Relaxed structures from a DFT study of B on Zr's site in HfZrO4 (P-1)

They can include metastable forms and reference structures, such as a clean host or a free molecule. Learned potentials proposed many of the starting structures, and made any amorphous part.

A periodic cell (BHf12O48Zr11, charge -1), relaxed in r2SCAN:
72
Lattice="-6.0065 5.1987 -5.2178 -6.0416 -5.2094 -5.2139 -3.3502 0.0228 10.493" pbc="T T T"
B -9.101 0.62 -7.002
O -8.483 -0.615 -6.918
Hf -7.39 -2.398 -6.278
Hf -7.309 2.866 -6.289
O -9.033 1.609 -6.052
O -6.311 -3.915 -5.183
O -11.009 -1.385 -5.189
O -6.256 1.274 -5.087
O -11.488 1.384 -4.952
O -8.149 3.44 -4.47
O -8.114 -1.765 -4.402
Hf -9.883 -2.783 -4.129
Hf -4.767 -2.846 -4.079
Hf -9.867 2.345 -4.112
Zr -12.009 -0.22 -3.715
Zr -6.919 -0.243 -3.67
O -8.636 0.87 -3.394
O -5.473 3.735 -2.782
O -10.447 -1.359 -2.658
O -5.283 -1.347 -2.704
O -6.031 -3.759 -2.645
O -5.826 1.294 -2.456
O -10.922 1.329 -2.403
O -12.799 -0.917 -1.79
O -7.626 -0.927 -1.79
O -2.511 -0.881 -1.795
O -7.704 4.302 -1.803
Zr -14.506 0.236 -1.488
Zr -9.316 0.214 -1.48
Zr -4.262 0.208 -1.488
Hf -6.43 -2.494 -1.08
Hf -6.418 2.881 -1.076
O -3.084 1.813 -0.86
O -8.21 -3.503 -0.764
O -8.146 1.724 -0.749
O -10.042 -1.286 -0.082
O -4.896 -1.308 -0.108
O -5.376 1.227 0.131
O -10.482 1.269 0.181
O -7.296 -1.679 0.8
O -7.311 3.575 0.791
O -12.381 -1.681 0.884
Hf -8.944 -2.833 1.109
Hf -8.908 2.413 1.115
Zr -11.102 -0.235 1.496
Zr -6.052 -0.249 1.517
Zr -0.9 -0.215 1.562
O -2.711 0.828 1.772
O -7.748 -4.256 1.891
O -7.756 0.907 1.865
O -12.799 0.972 2.163
O -4.501 -1.386 2.504
O -9.644 -1.342 2.538
O -9.572 3.88 2.53
O -10.099 -3.823 2.76
O -10.054 1.392 2.791
O -4.988 1.366 2.757
O -6.814 -0.942 3.457
Zr -3.38 0.223 3.698
Zr -8.48 0.25 3.77
Hf -5.607 -2.404 4.198
Hf -5.58 2.826 4.158
O -7.285 1.738 4.48
O -7.237 -3.597 4.629
O -4.064 -1.285 5.12
O -9.123 3.956 5.139
O -9.134 -1.285 5.181
O -4.494 1.287 5.367
O -6.362 -1.739 6.092
Hf -8.068 2.4 6.398
Zr -5.171 -0.211 6.769
O -6.868 0.903 7.074

A periodic cell (BHf12O48Zr11, charge +1), relaxed in r2SCAN:
72
Lattice="-6.0065 5.1987 -5.2178 -6.0416 -5.2094 -5.2139 -3.3502 0.0228 10.493" pbc="T T T"
O -8.772 -1.189 -7.129
O -9.976 0.77 -6.911
B -10.13 -0.737 -6.82
Hf -7.377 -2.436 -6.302
O -10.74 -1.212 -5.529
O -6.261 -3.92 -5.185
O -6.235 1.303 -5.072
O -11.397 1.471 -4.908
O -8.166 3.35 -4.556
O -8.112 -1.726 -4.436
Hf -9.811 -2.816 -4.112
Hf -4.8 -2.767 -4.086
Hf -9.902 2.473 -3.948
Zr -6.952 -0.207 -3.671
Zr -11.991 -0.117 -3.703
O -8.666 0.909 -3.429
O -10.467 -1.32 -2.759
O -6.159 -3.666 -2.705
O -5.292 -1.288 -2.678
O -5.119 3.93 -2.641
O -5.786 1.41 -2.481
O -10.92 1.379 -2.336
O -7.634 4.272 -1.872
O -2.507 -0.973 -1.816
O -12.776 -0.881 -1.823
O -7.634 -0.887 -1.79
Zr -9.323 0.238 -1.451
Zr -4.228 0.214 -1.481
Zr -14.433 0.283 -1.467
Hf -6.409 -2.426 -1.064
Hf -6.411 2.857 -1.082
O -8.141 -3.508 -0.723
O -2.986 1.638 -0.73
O -8.131 1.756 -0.74
O -10.038 -1.254 -0.094
O -4.871 -1.237 -0.049
O -5.367 1.339 0.149
O -10.447 1.308 0.257
O -12.387 -1.608 0.771
O -7.285 -1.614 0.786
O -7.127 3.574 0.767
Hf -8.934 -2.776 1.115
Hf -8.864 2.439 1.13
Zr -11.167 -0.202 1.596
Zr -6.058 -0.189 1.555
Zr -0.878 -0.126 1.563
O -2.674 0.839 1.8
O -7.678 -4.172 1.922
O -7.734 0.969 1.906
O -12.901 1.003 2.184
O -9.667 -1.297 2.556
O -4.489 -1.316 2.595
O -9.477 3.896 2.567
O -10.035 -3.825 2.756
O -4.916 1.382 2.779
O -10.097 1.384 2.861
O -6.82 -0.936 3.452
Zr -8.476 0.256 3.795
Zr -3.346 0.258 3.751
Hf -5.559 2.872 4.138
Hf -10.518 2.932 4.201
Hf -5.598 -2.358 4.272
O -7.252 1.742 4.509
O -7.182 -3.585 4.704
O -9.151 -1.261 5.175
O -3.996 -1.25 5.176
O -9.096 3.983 5.214
O -4.455 1.316 5.378
O -6.367 -1.662 6.094
Hf -7.969 2.411 6.387
Zr -5.119 -0.193 6.804
O -6.789 0.963 7.124

A periodic cell (BHf12O48Zr11, charge +3), relaxed in r2SCAN:
72
Lattice="-6.0065 5.1987 -5.2178 -6.0416 -5.2094 -5.2139 -3.3502 0.0228 10.493" pbc="T T T"
O -10.35 0.905 -7.208
O -8.823 -1.042 -7.061
B -10.204 -1.027 -6.827
Hf -7.389 -2.423 -6.269
O -10.763 -1.284 -5.546
O -6.27 -3.878 -5.051
O -6.246 1.314 -5.103
O -11.357 1.463 -4.934
O -8.148 3.399 -4.556
O -8.116 -1.712 -4.427
Hf -9.798 -2.808 -4.089
Hf -9.906 2.469 -3.941
Zr -6.972 -0.181 -3.661
Zr -12.029 -0.114 -3.712
O -8.663 0.939 -3.429
O -10.48 -1.304 -2.77
O -5.367 -1.369 -2.666
O -5.106 3.804 -2.64
O -5.675 -3.937 -2.456
O -5.8 1.341 -2.478
O -10.93 1.404 -2.361
O -7.614 4.239 -1.893
O -2.532 -1.016 -1.839
O -12.767 -0.864 -1.808
O -7.675 -0.887 -1.789
Zr -9.372 0.224 -1.46
Zr -4.217 0.206 -1.483
Zr -14.419 0.293 -1.432
Hf -6.472 2.771 -1.051
Hf -6.438 -2.331 -0.952
O -8.087 -3.51 -0.698
O -2.991 1.648 -0.73
O -8.171 1.727 -0.73
O -10.047 -1.254 -0.077
O -4.869 -1.217 -0.023
O -10.493 1.308 0.245
O -5.353 1.337 0.162
O -12.394 -1.621 0.794
O -7.281 -1.592 0.801
O -7.15 3.564 0.764
Hf -8.941 -2.771 1.145
Hf -8.891 2.435 1.131
Zr -0.942 -0.277 1.499
Zr -11.172 -0.207 1.575
Zr -6.037 -0.146 1.583
O -7.696 -4.181 1.927
O -2.525 0.928 1.859
O -7.728 0.984 1.906
O -12.897 1.119 2.092
O -9.71 -1.296 2.569
O -4.452 -1.286 2.598
O -9.478 3.902 2.575
O -10.035 -3.825 2.818
O -10.104 1.393 2.829
O -4.853 1.383 2.786
O -6.818 -0.923 3.426
Zr -8.476 0.263 3.764
Zr -3.295 0.266 3.78
Hf -5.556 2.873 4.142
Hf -5.563 -2.323 4.234
Hf -10.498 2.932 4.161
O -7.23 1.723 4.498
O -7.201 -3.508 4.626
O -9.16 -1.228 5.158
O -3.978 -1.242 5.183
O -9.088 3.98 5.199
O -4.424 1.327 5.398
O -6.367 -1.592 6.037
Hf -8.095 -2.614 6.294
Hf -7.963 2.35 6.348
Zr -5.087 -0.171 6.807
O -6.783 0.952 7.143

A periodic cell (BHf12O48Zr11, atomic moments summing to 0.9 μB), relaxed in r2SCAN:
72
Lattice="-6.0065 5.1987 -5.2178 -6.0416 -5.2094 -5.2139 -3.3502 0.0228 10.493" pbc="T T T"
O -8.753 -1.006 -6.991
B -10.069 -0.598 -6.531
Hf -7.364 -2.403 -6.297
O -9.894 0.812 -6.249
O -10.76 -1.291 -5.399
O -6.266 -3.909 -5.178
O -6.246 1.31 -5.081
O -11.531 1.408 -4.929
O -8.181 3.304 -4.569
O -8.092 -1.759 -4.387
Hf -9.798 -2.847 -4.095
Hf -9.907 2.381 -4.049
Zr -12.033 -0.169 -3.66
Zr -6.93 -0.209 -3.683
O -8.668 0.875 -3.42
O -6.068 -3.692 -2.659
O -10.467 -1.359 -2.715
O -5.292 -1.296 -2.71
O -5.784 1.42 -2.48
O -5.114 3.972 -2.543
O -10.934 1.352 -2.391
O -2.502 -0.98 -1.828
O -7.611 -0.86 -1.77
O -7.616 4.281 -1.834
O -12.745 -0.814 -1.729
Zr -9.335 0.232 -1.457
Zr -4.214 0.197 -1.495
Hf -6.438 -2.422 -1.087
Hf -6.397 2.848 -1.064
O -8.208 -3.447 -0.782
O -3.003 1.678 -0.768
O -8.13 1.757 -0.762
O -4.877 -1.294 -0.096
O -10.037 -1.245 -0.081
O -5.35 1.286 0.142
O -10.452 1.327 0.183
O -7.271 -1.667 0.832
O -7.121 3.496 0.818
O -12.311 -1.744 0.862
Hf -8.973 -2.756 1.124
Hf -8.887 2.421 1.112
Zr -6.052 -0.205 1.536
Zr -11.266 -0.122 1.579
Zr -0.785 -0.114 1.62
O -12.889 0.942 1.597
O -7.783 -4.292 1.824
O -2.635 0.805 1.787
O -7.767 0.923 1.857
O -4.462 -1.372 2.528
O -9.658 -1.304 2.587
O -9.473 3.896 2.572
O -10.084 -3.815 2.755
O -10.114 1.41 2.831
O -4.908 1.362 2.762
O -6.729 -0.801 3.47
Zr -8.451 -4.885 3.745
Zr -3.33 0.248 3.733
Zr -8.483 0.25 3.771
Hf -5.579 -2.343 4.199
Hf -5.551 2.847 4.167
Hf -10.507 2.935 4.221
O -7.339 -3.314 4.369
O -7.304 1.802 4.476
O -9.166 -1.22 5.165
O -3.963 -1.237 5.158
O -9.082 3.992 5.249
O -4.478 1.31 5.364
O -6.327 -1.66 6.046
Hf -8.069 -2.77 6.364
Hf -7.966 2.434 6.413
Zr -5.112 -0.199 6.782
O -6.826 0.912 7.096

A periodic cell (BHf12O48Zr11, charge +2, atomic moments summing to 0.9 μB), relaxed in r2SCAN:
72
Lattice="-6.0065 5.1987 -5.2178 -6.0416 -5.2094 -5.2139 -3.3502 0.0228 10.493" pbc="T T T"
O -8.786 -1.116 -7.098
O -10.082 0.764 -7.044
B -10.182 -0.818 -6.852
Hf -7.38 -2.433 -6.285
O -10.757 -1.217 -5.554
O -6.278 -3.901 -5.125
O -6.239 1.306 -5.087
O -11.367 1.475 -4.926
O -8.152 3.376 -4.55
O -8.11 -1.716 -4.432
Hf -9.806 -2.807 -4.109
Hf -4.791 -2.719 -4.116
Hf -9.9 2.481 -3.943
Zr -6.96 -0.189 -3.666
Zr -12 -0.111 -3.714
O -8.666 0.924 -3.43
O -10.468 -1.307 -2.769
O -5.321 -1.308 -2.671
O -5.116 3.886 -2.659
O -6.016 -3.757 -2.604
O -5.793 1.389 -2.482
O -10.925 1.393 -2.345
O -7.63 4.261 -1.881
O -2.518 -0.993 -1.822
O -12.767 -0.872 -1.819
O -7.651 -0.887 -1.792
Zr -9.345 0.234 -1.459
Zr -4.225 0.216 -1.478
Zr -14.423 0.285 -1.451
Hf -6.439 2.827 -1.069
Hf -6.422 -2.389 -1.017
O -8.126 -3.508 -0.706
O -8.147 1.747 -0.739
O -2.99 1.652 -0.737
O -10.038 -1.258 -0.085
O -4.869 -1.224 -0.039
O -5.361 1.344 0.152
O -10.46 1.3 0.252
O -12.383 -1.618 0.784
O -7.281 -1.608 0.8
O -7.133 3.569 0.768
Hf -8.929 -2.783 1.126
Hf -8.872 2.439 1.126
Zr -0.907 -0.192 1.534
Zr -11.138 -0.222 1.577
Zr -6.053 -0.168 1.565
O -2.615 0.883 1.822
O -7.68 -4.179 1.928
O -7.743 0.968 1.906
O -12.886 1.024 2.164
O -9.672 -1.302 2.568
O -4.475 -1.297 2.594
O -9.478 3.893 2.573
O -10.034 -3.83 2.785
O -4.895 1.388 2.778
O -10.112 1.382 2.853
O -6.815 -0.928 3.452
Zr -8.475 0.253 3.786
Zr -3.33 0.264 3.76
Hf -5.561 2.87 4.139
Hf -10.507 2.935 4.187
Hf -5.589 -2.349 4.263
O -7.251 1.74 4.498
O -7.196 -3.561 4.688
O -9.145 -1.258 5.179
O -3.996 -1.251 5.179
O -9.091 3.984 5.205
O -4.446 1.317 5.385
O -6.365 -1.66 6.093
Hf -7.965 2.385 6.369
Zr -5.11 -0.189 6.804
O -6.791 0.953 7.129

A periodic cell (BHf12O48Zr11, charge +2, atomic moments summing to 0.9 μB), relaxed in r2SCAN:
72
Lattice="-6.0065 5.1987 -5.2178 -6.0416 -5.2094 -5.2139 -3.3502 0.0228 10.493" pbc="T T T"
O -11.136 -1.134 -7.925
B -10.575 0.199 -7.759
O -9.453 0.289 -6.594
Hf -7.242 -2.581 -6.21
O -9.197 1.579 -6.242
O -10.955 -1.342 -5.185
O -6.256 -3.958 -5.094
O -6.237 1.253 -5.128
O -11.461 1.406 -4.909
O -8.094 -1.687 -4.515
O -8.145 3.37 -4.523
Hf -9.84 -2.748 -4.139
Hf -9.9 2.374 -4.034
Zr -11.967 -0.206 -3.685
Zr -6.902 -0.225 -3.691
O -8.622 0.875 -3.434
O -5.304 -1.379 -2.701
O -10.39 -1.367 -2.645
O -5.617 -3.971 -2.486
O -5.746 1.491 -2.505
O -10.889 1.347 -2.399
O -7.607 4.255 -1.883
O -7.578 -0.914 -1.801
O -2.484 -0.92 -1.779
O -12.695 -0.881 -1.713
Zr -14.398 0.189 -1.469
Zr -9.27 0.208 -1.488
Zr -4.216 0.215 -1.517
Hf -6.38 -2.459 -1.019
Hf -6.383 2.873 -1.004
O -3.031 1.823 -0.901
O -8.135 -3.507 -0.755
O -8.087 1.719 -0.744
O -4.864 -1.284 -0.09
O -9.971 -1.266 -0.045
O -10.45 1.279 0.136
O -5.32 1.256 0.127
O -7.252 -1.687 0.824
O -7.24 3.538 0.823
O -12.245 -1.798 0.948
Hf -8.902 -2.846 1.129
Hf -8.872 2.41 1.097
Zr -11.079 -0.17 1.436
Zr -0.994 -0.306 1.467
Zr -6.028 -0.201 1.536
O -13.015 0.65 1.668
O -2.584 0.892 1.765
O -7.737 -4.325 1.861
O -7.776 0.883 1.872
O -4.453 -1.352 2.524
O -9.507 3.812 2.57
O -9.847 -1.346 2.667
O -10.026 -3.907 2.783
O -10.141 1.317 2.772
O -4.891 1.354 2.759
O -6.752 -0.872 3.481
Zr -3.311 0.23 3.722
Zr -8.455 0.235 3.774
Hf -5.554 -2.379 4.169
Hf -10.588 2.832 4.156
Hf -5.496 2.802 4.181
O -7.291 -3.421 4.452
O -7.257 1.765 4.474
O -3.986 -1.262 5.132
O -9.064 -1.3 5.19
O -9.105 3.902 5.179
O -4.421 1.285 5.374
O -6.237 -1.829 6.135
Hf -8.005 -2.738 6.345
Hf -7.947 2.4 6.358
Zr -5.088 -0.22 6.791
O -6.854 0.808 7.027

A periodic cell (BHf24O96Zr23, charge -1), relaxed in r2SCAN:
144
Lattice="4.2063 -10.4216 -5.2528 -4.2767 -10.3946 5.2606 -6.9153 -0.0147 -10.4522" pbc="T T T"
Zr -3.559 -10.643 -14.12
O -2.667 -8.963 -13.113
O -4.295 -6.115 -12.262
O -4.366 -11.304 -12.249
Hf -3.112 -12.761 -11.554
Hf -3.093 -7.696 -11.564
O -4.86 -13.915 -11.253
O -4.874 -8.68 -11.26
O -6.749 -11.706 -10.563
O -6.71 -6.492 -10.557
O -6.675 -1.294 -10.581
O -6.724 -16.932 -10.538
O -1.657 -11.803 -10.462
O -2.139 -9.032 -10.234
O -3.989 -12.1 -9.676
O -3.924 -6.92 -9.653
O -3.934 -17.375 -9.629
Hf -5.617 -13.234 -9.378
Hf -0.529 -8.077 -9.388
Hf -5.603 -8.031 -9.362
Hf -5.695 -18.455 -9.301
Hf -5.622 -2.834 -9.338
Zr -2.674 -10.644 -9
Zr -2.712 -5.457 -8.954
Zr -7.861 -15.859 -8.9
Zr -2.739 -15.855 -8.946
Zr -7.841 -10.645 -8.916
Zr -7.818 -5.444 -8.907
O -4.451 -9.54 -8.656
O 0.695 -9.541 -8.669
O -4.445 -14.731 -8.641
O -4.418 -4.328 -8.644
O -1.118 -6.594 -7.978
O -6.355 -1.484 -8
O -6.232 -16.939 -7.936
O -6.272 -11.777 -7.949
O -1.099 -11.765 -7.925
O -6.244 -6.583 -7.932
O -6.766 -14.262 -7.704
O -1.64 -14.253 -7.73
O -6.757 -9.071 -7.695
O -1.592 -9.074 -7.697
O -6.737 -3.925 -7.688
O -3.446 -16.51 -7.018
O -8.58 -11.32 -7.012
O -3.43 -11.31 -7.045
O 1.707 -11.291 -7.046
O -8.588 -6.161 -7.007
O -3.405 -6.082 -7.007
Zr -5.133 -10.198 -6.772
Zr -5.187 -15.402 -6.729
Zr -0.027 -10.2 -6.741
Zr -5.152 -4.996 -6.73
Hf -2.226 -17.96 -6.314
Hf -7.406 -12.814 -6.306
Hf -2.262 -12.798 -6.313
Hf -7.395 -7.622 -6.268
Hf -2.237 -7.604 -6.313
O -3.951 -19.207 -6.068
O -3.974 -3.405 -6.073
O -9.111 -13.881 -5.994
O -3.978 -13.89 -6.011
O -3.956 -8.679 -6.024
O 1.163 -8.673 -6.042
O -9.027 -8.81 -5.848
O -5.826 -16.894 -5.329
O -0.7 -16.889 -5.344
O -5.819 -11.711 -5.348
O -0.702 -11.694 -5.326
O -5.816 -6.526 -5.325
O -0.683 -6.471 -5.346
O -6.313 -14.337 -5.089
O -1.171 -14.342 -5.109
O -6.264 -9.158 -5.091
O -1.155 -9.133 -5.099
O -6.26 -3.982 -5.1
O -1.171 -3.897 -5.129
O -3.054 -17.372 -4.464
O -8.161 -12.106 -4.367
O -3.034 -12.145 -4.412
O 2.102 -12.146 -4.448
O -2.989 -6.953 -4.407
O 2.126 -6.945 -4.445
O -2.974 -1.751 -4.413
Hf -4.734 -13.247 -4.131
Hf 0.411 -13.227 -4.139
Hf -4.702 -8.015 -4.127
Hf 0.419 -8.035 -4.134
Hf -4.744 -2.77 -4.142
Zr -6.893 -10.654 -3.765
Zr -1.848 -15.853 -3.705
Zr -1.817 -10.639 -3.699
Zr -1.81 -5.416 -3.7
O -3.573 -14.75 -3.421
O 1.57 -14.748 -3.423
O 1.537 -9.561 -3.442
O -3.557 -9.546 -3.42
O -3.54 -4.334 -3.438
O -8.578 -9.444 -3.086
O -0.266 -16.98 -2.724
O -5.433 -11.76 -2.727
O -0.258 -11.783 -2.72
O -0.218 -6.566 -2.726
O -5.337 -6.543 -2.707
O -0.758 -19.464 -2.501
O -0.747 -14.274 -2.487
O -5.869 -14.241 -2.466
O -0.752 -9.055 -2.481
O -5.833 -9.022 -2.48
O -0.7 -3.851 -2.495
O -2.575 -16.499 -1.799
O -2.565 -11.301 -1.789
B -8.236 -9.772 -1.762
O -2.529 -6.077 -1.789
O -7.618 -11.006 -1.677
Zr -4.302 -15.388 -1.5
Zr 0.85 -15.388 -1.504
Zr -4.267 -10.171 -1.494
Zr 0.856 -10.185 -1.515
Zr 0.902 -4.994 -1.516
Zr -4.246 -4.95 -1.517
Hf -1.393 -18.01 -1.072
Hf -1.381 -12.806 -1.076
Hf -1.352 -7.585 -1.076
Hf -1.334 -2.374 -1.068
Hf -6.53 -12.776 -1.036
O -3.104 -13.883 -0.783
O -3.073 -8.671 -0.782
O -3.055 -3.457 -0.793
O -4.941 -11.672 -0.103
O -0.299 -19.545 0.075
O -0.292 -14.343 0.124
O -5.387 -9.112 0.142
O -0.275 -9.124 0.132
O -0.249 -3.925 0.13
O -2.148 -12.131 0.816
O -2.115 -6.931 0.813
Hf -3.851 -13.215 1.117
Hf -3.819 -8.013 1.122
Zr -6.073 -10.612 1.55
O -2.673 -14.724 1.821
O -2.635 -9.49 1.858
O -4.481 -11.75 2.516
Zr -3.389 -10.185 3.747

A periodic cell (BHf24O96Zr23, charge +1), relaxed in r2SCAN:
144
Lattice="4.2063 -10.4216 -5.2528 -4.2767 -10.3946 5.2606 -6.9153 -0.0147 -10.4522" pbc="T T T"
Zr -3.576 -10.583 -14.157
O -2.803 -8.881 -13.204
O -4.294 -11.313 -12.306
O -4.299 -6.128 -12.282
Hf -3.132 -12.794 -11.572
Hf -3.091 -7.673 -11.578
O -4.839 -13.902 -11.257
O -4.843 -8.715 -11.246
O -1.395 -11.664 -10.809
O -6.746 -16.922 -10.56
O -6.692 -11.701 -10.574
O -6.709 -6.499 -10.563
O -6.673 -1.284 -10.525
O -2.084 -8.992 -10.209
O -3.964 -17.346 -9.653
O -3.814 -12.129 -9.699
O -3.93 -6.896 -9.682
Hf -5.583 -13.229 -9.375
Hf -5.599 -8.017 -9.361
Hf -5.57 -2.822 -9.384
Hf -5.743 -18.41 -9.343
Hf -0.585 -7.989 -9.26
Zr -2.688 -10.566 -8.985
Zr -2.725 -5.436 -8.955
Zr -2.743 -15.858 -8.947
Zr -7.868 -15.848 -8.909
Zr -7.821 -10.641 -8.928
Zr -7.828 -5.441 -8.925
O 0.649 -9.542 -8.744
O -4.41 -14.709 -8.631
O -4.425 -9.516 -8.632
O -4.393 -4.281 -8.619
O -6.23 -11.763 -7.964
O -1.142 -11.761 -8.034
O -6.229 -16.918 -7.933
O -6.255 -6.554 -7.945
O -1.142 -6.567 -7.929
O -6.017 -1.301 -7.879
O -6.738 -14.255 -7.723
O -1.621 -14.271 -7.727
O -6.737 -9.064 -7.684
O -1.614 -9.058 -7.661
O -6.725 -3.817 -7.731
O -3.476 -16.611 -7.059
O -8.581 -11.342 -7.066
O 1.689 -11.3 -7.067
O -3.425 -11.284 -7.043
O -8.589 -6.153 -7.019
O -3.451 -6.124 -7.044
O -4.892 -20.077 -6.926
Zr -0.034 -10.209 -6.757
B -4.993 -0.764 -6.844
Zr -5.183 -15.406 -6.732
Zr -5.153 -10.198 -6.728
Zr -5.158 -5.002 -6.735
Hf -7.384 -12.797 -6.323
Hf -2.278 -12.798 -6.337
Hf -7.403 -7.62 -6.259
Hf -2.272 -7.591 -6.271
O 1.145 -8.683 -6.074
O -9.081 -13.907 -5.978
O -3.968 -13.903 -6.013
O -3.979 -8.683 -5.989
O -3.892 -3.603 -5.95
O -9.019 -8.827 -5.824
O -0.7 -16.889 -5.354
O -0.709 -11.702 -5.368
O -5.81 -16.892 -5.31
O -5.823 -11.706 -5.323
O -5.835 -6.503 -5.317
O -0.689 -6.484 -5.337
O -6.31 -14.333 -5.094
O -1.165 -14.347 -5.11
O -1.164 -9.138 -5.089
O -6.264 -3.91 -5.104
O -1.12 -3.93 -5.102
O -6.299 -9.158 -5.043
O -3.098 -17.466 -4.571
O -8.19 -12.054 -4.49
O 2.109 -6.931 -4.484
O -2.983 -1.738 -4.454
O -3.036 -12.146 -4.423
O 2.117 -12.139 -4.441
O -3.018 -6.931 -4.402
Hf 0.41 -8.03 -4.152
Hf -4.74 -13.236 -4.137
Hf 0.412 -13.223 -4.143
Hf -4.721 -8.039 -4.119
Hf -4.685 -2.831 -4.137
Zr -1.867 -15.856 -3.724
Zr -6.968 -10.669 -3.666
Zr -1.824 -10.643 -3.705
Zr -1.785 -5.426 -3.688
O 1.533 -9.578 -3.479
O -3.578 -14.767 -3.439
O 1.576 -14.73 -3.418
O -3.574 -9.544 -3.398
O -3.495 -4.285 -3.377
O -8.689 -9.437 -3.08
O -0.276 -16.978 -2.741
O -5.461 -11.752 -2.695
O -0.251 -11.784 -2.732
O -5.317 -6.551 -2.704
O -0.215 -6.572 -2.729
O -0.757 -19.473 -2.529
O -5.848 -14.267 -2.467
O -0.759 -14.291 -2.497
O -0.731 -9.065 -2.477
O -0.686 -3.85 -2.486
O -5.904 -9.063 -2.429
O -2.606 -16.541 -1.858
O -7.914 -11.617 -1.888
O -2.56 -11.311 -1.798
O -2.523 -6.084 -1.784
Zr -4.282 -15.385 -1.484
Zr 0.844 -15.39 -1.521
Zr -4.262 -10.2 -1.483
Zr 0.872 -10.183 -1.53
Zr 0.901 -4.996 -1.515
Zr -4.218 -4.93 -1.499
Hf -1.407 -18.02 -1.1
Hf -1.361 -12.803 -1.082
Hf -1.352 -7.593 -1.076
Hf -6.331 -7.518 -1.097
Hf -1.324 -2.37 -1.061
Hf -6.515 -12.853 -1.039
O -3.073 -13.894 -0.781
O -3.081 -8.683 -0.77
O -3.035 -3.451 -0.776
O -4.943 -11.685 -0.094
O -0.316 -19.541 0.019
O -0.249 -14.325 0.124
O -5.417 -9.111 0.127
O -0.257 -9.12 0.127
O -0.226 -3.922 0.121
O -2.13 -12.111 0.789
O -2.123 -6.919 0.805
Hf -3.834 -13.206 1.122
Hf -3.81 -8.025 1.127
Zr -6.086 -10.616 1.542
O -2.653 -14.705 1.833
O -2.608 -9.466 1.873
O -4.475 -11.748 2.534
Zr -3.373 -10.189 3.731
